Relaxed structures: P21/m Pt6Si5(001) on Fm-3m Ar(111)

1 cell of Pt6Si5(001) on 2 of Ar(111), with [010] along [10-1]; the film is strained by +4.0% and +2.7% in the plane and −2.2% along its normal. The learned potential PET-MAD placed the film on the substrate, for up to three pairs of terminations. DFT then relaxed up to 6 Å on each side of the interface, with the rest of the substrate held and the rest of the film rigid, and the same atoms of each slab alone.

The interface (14 Ar, 12 Pt and 10 Si atoms), relaxed in r2SCAN+rVV10:
36
Lattice="3.6603 0 0 0 6.3399 0 0 0 50.4" pbc="T T F"
Ar 1.796 3.157 7.686
Ar 3.626 6.327 7.686
Ar 1.788 1.038 10.775
Ar 3.618 4.208 10.775
Ar 0 2.113 13.914
Ar 1.83 5.283 13.914
Ar 0 0 16.903
Ar 1.83 3.17 16.903
Ar 1.83 1.057 19.892
Ar 0 4.227 19.892
Ar 1.564 2.923 22.951
Ar 3.377 6.086 23.161
Ar 3.351 3.487 26.04
Ar 1.517 0.332 26.335
Pt 3.359 1.017 29.654
Pt 1.528 3.374 29.719
Si 3.358 4.903 29.693
Si 1.529 1.308 31.046
Si 1.526 4.204 31.935
Pt 3.354 5.892 31.995
Pt 1.525 1.319 33.406
Pt 3.357 3.603 33.492
Si 3.355 6.205 34.357
Si 1.529 3.029 35.158
Pt 1.531 0.67 36.106
Pt 3.36 4.415 36.195
Si 3.361 2.048 37.142
Si 1.53 5.216 37.942
Pt 1.529 1.436 38.808
Pt 3.36 3.751 38.891
Pt 1.519 5.526 40.322
Si 3.358 0.912 40.387
Si 3.365 3.793 41.273
Si 1.538 0.189 42.603
Pt 3.367 1.728 42.588
Pt 1.534 4.089 42.684

The strained slab of P21/m Pt6Si5(001) alone (12 Pt and 10 Si atoms), relaxed in r2SCAN+rVV10:
22
Lattice="3.6603 0 0 0 6.3399 0 0 0 26.88" pbc="T T F"
Pt 3.357 1.004 6.945
Pt 1.526 3.367 7.017
Si 3.356 4.895 6.979
Si 1.527 1.299 8.338
Si 1.525 4.197 9.23
Pt 3.354 5.882 9.289
Pt 1.524 1.311 10.698
Pt 3.356 3.594 10.787
Si 3.354 6.2 11.649
Si 1.528 3.023 12.449
Pt 1.53 0.665 13.397
Pt 3.359 4.41 13.487
Si 3.36 2.042 14.433
Si 1.53 5.211 15.233
Pt 1.529 1.43 16.099
Pt 3.359 3.745 16.182
Pt 1.518 5.521 17.613
Si 3.357 0.907 17.679
Si 3.364 3.787 18.564
Si 1.537 0.183 19.894
Pt 3.366 1.722 19.88
Pt 1.533 4.083 19.976

The interface (14 Ar, 12 Pt and 10 Si atoms), relaxed in r2SCAN+rVV10:
36
Lattice="3.6603 0 0 0 6.3399 0 0 0 50.4" pbc="T T F"
Ar 1.796 3.157 7.635
Ar 3.626 6.327 7.635
Ar 1.788 1.038 10.724
Ar 3.618 4.208 10.724
Ar 0 2.113 13.864
Ar 1.83 5.283 13.864
Ar 0 0 16.852
Ar 1.83 3.17 16.852
Ar 1.83 1.057 19.841
Ar 0 4.227 19.841
Ar 0.006 2.122 22.887
Ar 1.837 5.28 22.91
Ar 1.783 1.075 25.902
Ar 3.622 4.189 25.973
Si 3.568 0.076 29.142
Pt 1.738 5.14 29.857
Si 3.566 2.332 29.976
Pt 1.735 2.753 31.434
Pt 3.569 0.297 31.61
Si 1.736 5.138 32.333
Si 3.56 2.037 33.205
Pt 1.729 3.393 34.164
Pt 3.554 5.896 34.196
Si 1.727 1.01 35.17
Si 3.557 4.179 35.97
Pt 3.556 0.304 36.801
Pt 1.728 2.699 36.894
Si 1.726 0.05 38.359
Pt 3.555 4.498 38.461
Si 1.726 2.86 39.254
Pt 1.725 0.841 40.568
Si 3.556 5.618 40.84
Pt 3.555 3.211 40.866
Pt 1.726 4.922 42.301
Pt 3.557 1.072 42.726
Si 1.729 2.57 42.743

The strained slab of P21/m Pt6Si5(001) alone (12 Pt and 10 Si atoms), relaxed in r2SCAN+rVV10:
22
Lattice="3.6603 0 0 0 6.3399 0 0 0 26.88" pbc="T T F"
Si 3.563 0.082 6.608
Pt 1.733 5.152 7.334
Si 3.562 2.333 7.455
Pt 1.732 2.765 8.908
Pt 3.565 0.302 9.081
Si 1.732 5.149 9.809
Si 3.555 2.049 10.677
Pt 1.723 3.408 11.638
Pt 3.547 5.914 11.67
Si 1.721 1.027 12.645
Si 3.551 4.196 13.445
Pt 3.55 0.322 14.276
Pt 1.722 2.716 14.369
Si 1.72 0.067 15.833
Pt 3.549 4.516 15.936
Si 1.721 2.878 16.729
Pt 1.72 0.858 18.043
Pt 3.549 3.228 18.341
Si 3.55 5.635 18.314
Pt 1.72 4.94 19.776
Pt 3.551 1.089 20.201
Si 1.723 2.587 20.218

The interface (14 Ar, 12 Pt and 10 Si atoms), relaxed in r2SCAN+rVV10:
36
Lattice="3.6603 0 0 0 6.3399 0 0 0 50.4" pbc="T T F"
Ar 1.796 3.157 7.369
Ar 3.626 6.327 7.369
Ar 1.788 1.038 10.457
Ar 3.618 4.208 10.457
Ar 0 2.113 13.597
Ar 1.83 5.283 13.597
Ar 0 0 16.586
Ar 1.83 3.17 16.586
Ar 1.83 1.057 19.574
Ar 0 4.227 19.574
Ar 0.918 2.549 22.741
Ar 2.751 5.737 22.951
Ar 2.885 3.378 25.809
Ar 1.133 0.255 26.22
Pt 1.384 3.503 29.44
Si 3.215 5.003 29.42
Pt 3.216 1.007 29.875
Si 1.386 1.712 31.348
Pt 1.387 5.648 31.314
Pt 3.216 3.274 31.582
Si 3.217 5.277 32.912
Pt 1.385 0.633 33.712
Si 3.217 2.449 33.791
Pt 3.215 5.218 35.254
Pt 1.387 2.822 35.352
Si 1.385 0.352 36.178
Si 3.22 3.528 36.978
Pt 3.221 5.887 37.926
Pt 1.39 2.142 38.016
Si 1.395 4.563 38.955
Si 3.24 1.341 39.845
Pt 1.413 2.838 40.589
Pt 3.235 5.317 40.666
Si 1.403 4.986 42.194
Pt 3.229 1.228 42.357
Si 1.399 2.59 42.979

The strained slab of P21/m Pt6Si5(001) alone (12 Pt and 10 Si atoms), relaxed in r2SCAN+rVV10:
22
Lattice="3.6603 0 0 0 6.3399 0 0 0 26.88" pbc="T T F"
Pt 1.389 3.476 6.688
Si 3.219 4.977 6.654
Pt 3.218 0.98 7.126
Si 1.388 1.682 8.599
Pt 1.388 5.617 8.556
Pt 3.218 3.247 8.829
Si 3.217 5.25 10.157
Pt 1.385 0.59 10.958
Si 3.218 2.419 11.035
Pt 3.215 5.174 12.499
Pt 1.387 2.778 12.598
Si 1.385 0.307 13.423
Si 3.22 3.484 14.224
Pt 3.221 5.842 15.172
Pt 1.39 2.097 15.261
Si 1.395 4.518 16.201
Si 3.24 1.296 17.09
Pt 1.413 2.794 17.834
Pt 3.235 5.272 17.912
Si 1.403 4.941 19.44
Pt 3.229 1.183 19.603
Si 1.399 2.545 20.225
